Relaxed surfaces of V4Mn3Os (Pmmm)

Miller indices refer to the conventional cell with roughly a = 2.9 Å, b = 4.1 Å, c = 8.2 Å. A slab's termination, or an adsorbate's site, needn't be the most stable one. Unless it was free, the lattice is the bulk crystal's, which may come from another functional.

A (001) slab (6 Mn, 2 Os and 8 V atoms, net moment 2.3 μB), relaxed in r2SCAN with the first 8 atoms held:
16
Lattice="3.0002 0 0 0 4.2357 0 0 0 29.4275" pbc="T T F"
V 0 0 11.528
Mn 1.5 2.118 11.528
Mn 1.5 0 13.638
V 0 2.118 13.652
V 0 0 15.775
Os 1.5 2.118 15.775
Mn 1.5 0 17.913
V 0 2.118 17.899
V 0 0 7.208
Os 1.5 2.118 7.424
Mn 1.5 0 9.416
V 0 2.118 9.369
V 0 0 20.008
Mn 1.5 2.118 20.042
Mn 1.5 0 22.037
V 0 2.118 22.231

A (010) slab (9 Mn, 3 Os and 12 V atoms, net moment 4.1 μB), relaxed in r2SCAN with the first 8 atoms held:
24
Lattice="3.0002 0 0 0 8.4955 0 0 0 25.1494" pbc="T T F"
V 0 0 11.516
Mn 1.5 2.111 11.516
V 0 4.248 11.516
Mn 1.5 6.385 11.516
Mn 1.5 0 13.634
V 0 2.124 13.634
Os 1.5 4.248 13.634
V 0 6.371 13.634
V 0 0 7.213
V 0 4.248 7.254
Mn 1.5 2.114 7.367
Mn 1.5 6.381 7.367
Mn 1.5 0 9.389
V 0 2.123 9.408
Os 1.5 4.248 9.395
V 0 6.373 9.408
Mn 1.5 2.099 15.746
Mn 1.5 6.397 15.746
V 0 0 15.766
V 0 4.248 15.776
Os 1.5 4.248 17.738
Mn 1.5 0 17.802
V 0 2.186 17.927
V 0 6.309 17.927

A (112) slab (15 Mn, 5 Os and 20 V atoms, net moment 7.4 μB), relaxed in r2SCAN:
40
Lattice="5.1906 0 0 -1.7224 9.8056 0 0 0 23.0578" pbc="T T F"
V 3.449 6.076 7.23
V 1.736 8.576 7.211
V 1.734 1.259 7.262
V -0.01 3.679 7.268
Mn 4.33 1.229 7.355
Os 2.611 3.674 7.441
Mn 0.858 6.123 7.384
Mn -0.856 8.565 7.377
Mn 2.588 0.006 9.381
V 5.181 0.005 9.406
Os 0.828 2.447 9.419
V 3.449 2.46 9.404
Mn -0.851 4.923 9.426
V 1.73 4.894 9.412
Mn 2.603 7.35 9.389
V 0.009 7.356 9.414
V 1.722 1.235 11.529
Os 4.318 1.235 11.529
V -0.01 3.685 11.538
Mn 2.584 3.691 11.54
Mn 0.861 6.138 11.529
V 3.457 6.138 11.529
Mn -0.862 8.585 11.518
V 1.732 8.59 11.52
Os 2.617 0.023 13.639
V 1.714 4.92 13.643
V -0.008 7.382 13.646
Mn 2.574 7.353 13.632
V 5.186 0.01 13.653
Mn 0.857 2.464 13.677
V 3.455 2.465 13.652
Mn 4.31 4.926 13.669
Os -0.889 8.602 15.617
Mn 4.305 1.241 15.702
Mn 2.578 3.711 15.681
Mn 0.864 6.153 15.674
V 1.711 1.211 15.796
V -0.014 3.7 15.846
V 3.464 6.2 15.827
V 1.732 8.596 15.79

A (111) slab (30 Mn, 10 Os and 40 V atoms, net moment 14.3 μB), relaxed in r2SCAN:
80
Lattice="5.1906 0 0 -1.7224 17.6824 0 0 0 26.3226" pbc="T T F"
V 0.074 0.028 7.301
Mn 0.986 17.624 7.416
V 0.003 15.235 7.848
V 3.488 6.404 7.88
Mn 0.942 6.396 7.953
Mn 2.625 15.323 7.962
V 0.008 4.04 8.424
V 1.736 12.918 8.433
Os 2.643 4.108 8.597
Os -0.84 12.945 8.594
V 1.752 1.747 8.997
V 3.494 10.543 9
Mn 4.338 1.672 9.094
Mn 0.899 10.551 9.092
V 0.014 8.169 9.571
Mn -0.837 17.004 9.625
Mn 2.609 8.129 9.692
V 1.752 17 9.66
V 1.739 5.757 10.227
Mn 4.352 5.812 10.216
Mn 0.89 14.644 10.236
V 3.472 14.606 10.23
Os 0.824 3.396 10.818
V 3.453 3.401 10.804
V -0.004 12.241 10.797
Os 2.566 12.236 10.815
V 0 1.025 11.397
Mn 2.581 1.029 11.392
Mn -0.877 9.868 11.368
V 1.73 9.866 11.388
Mn 0.854 7.492 11.989
V 3.462 7.484 11.981
V 0.003 16.326 11.992
Mn 2.605 16.329 12.004
V -0.007 5.103 12.575
Mn 2.582 5.108 12.58
V 1.727 13.944 12.581
Mn -0.869 13.951 12.584
V 1.722 2.726 13.161
Os 4.318 2.726 13.161
Os 0.861 11.567 13.161
V 3.457 11.567 13.161
Mn 0.863 0.343 13.742
V 3.452 0.348 13.748
V -0.004 9.19 13.741
Mn 2.591 9.183 13.739
V 1.72 6.808 14.33
Mn 4.308 6.804 14.318
Mn 0.868 15.642 14.333
V 3.451 15.65 14.342
Mn 0.864 4.422 14.931
V 3.445 4.426 14.926
V -0.007 13.268 14.934
Mn 2.599 13.266 14.955
V -0.008 2.05 15.518
Os 2.621 2.055 15.504
Os -0.843 10.898 15.508
V 1.726 10.893 15.526
Mn 0.832 8.489 16.087
V 3.441 8.528 16.093
Mn 2.561 17.322 16.106
V -0.016 17.377 16.095
Mn -0.886 15.005 16.63
V -0.03 6.133 16.663
Mn 2.559 6.13 16.698
V 1.708 14.965 16.751
Mn 4.298 3.779 17.229
Mn 0.823 12.583 17.231
V 1.693 3.705 17.325
V 3.419 12.591 17.322
Os 0.802 1.343 17.725
Os 2.563 10.189 17.728
V 3.437 1.412 17.899
V -0.014 10.215 17.889
Mn 4.288 7.811 18.361
Mn 0.78 16.738 18.37
V 3.426 16.73 18.442
V 1.719 7.899 18.475
Mn 0.737 5.51 18.907
V 3.371 5.424 19.021

A (102) slab (15 Mn, 5 Os and 20 V atoms, net moment 6.3 μB), relaxed in r2SCAN with the first 16 atoms held:
40
Lattice="4.2357 0 0 0 10.4008 0 0 0 25.5954" pbc="T T F"
Mn 0 9.529 10.948
V 0 1.739 10.956
Mn 0 4.35 10.964
V 0 6.939 10.956
Os 2.118 0.873 12.181
V 2.118 3.473 12.181
Mn 2.118 6.074 12.181
V 2.118 8.674 12.182
V 0 0.008 13.407
Mn 0 2.619 13.414
V 0 5.208 13.407
Mn 0 7.798 13.399
V 2.118 1.742 14.632
Mn 2.118 4.343 14.632
V 2.118 6.943 14.632
Os 2.118 9.543 14.632
V 2.118 1.819 7.317
V 2.118 6.885 7.29
Mn 2.118 9.592 7.371
Os 2.118 4.325 7.508
V 0 3.49 8.444
Mn 0 0.887 8.542
Mn 0 6.096 8.512
V 0 8.678 8.46
V 2.118 0.001 9.727
V 2.118 5.179 9.733
Mn 2.118 7.791 9.703
Os 2.118 2.577 9.766
V 0 3.462 15.848
Mn 0 6.056 15.849
V 0 8.663 15.832
Mn 0 0.878 15.891
Mn 2.118 2.582 17.041
V 2.118 5.205 17.115
Os 2.118 7.766 17.09
V 2.118 10.373 17.105
Mn 0 4.231 18.192
V 0 6.909 18.206
Mn 0 9.432 18.245
V 0 1.66 18.306

A (110) slab (15 Mn, 5 Os and 20 V atoms, net moment 7.3 μB), relaxed in r2SCAN with the first 16 atoms held:
40
Lattice="5.1906 0 0 0 8.4955 0 0 0 25.5771" pbc="T T F"
Mn 2.589 2.111 10.952
V 5.185 2.124 10.952
Mn 2.589 6.385 10.952
V 5.185 6.371 10.952
V 1.722 0 12.177
Mn 4.318 0 12.177
V 1.722 4.248 12.177
Os 4.318 4.248 12.177
Mn 0.855 2.111 13.401
V 3.451 2.124 13.401
Mn 0.855 6.385 13.401
V 3.451 6.371 13.401
Mn 2.584 0 14.625
V 5.179 0 14.625
Os 2.584 4.248 14.625
V 5.179 4.248 14.625
V 0.109 0 7.304
V 0.022 4.248 7.281
Mn 2.739 0 7.411
Os 2.607 4.248 7.507
V 1.751 2.144 8.454
Mn 4.365 2.11 8.532
V 1.751 6.352 8.454
Mn 4.365 6.385 8.532
Mn 0.87 0 9.726
V 3.469 0 9.74
V 3.444 4.248 9.711
Os 0.813 4.248 9.76
V 1.708 2.126 15.839
V 1.708 6.37 15.839
Mn 4.303 2.103 15.863
Mn 4.303 6.393 15.863
Mn 0.818 0 17.026
Os 0.793 4.248 17.052
V 3.416 4.248 17.088
V 3.428 0 17.155
Mn 2.46 2.154 18.204
Mn 2.46 6.341 18.204
V 5.111 2.206 18.262
V 5.111 6.289 18.262
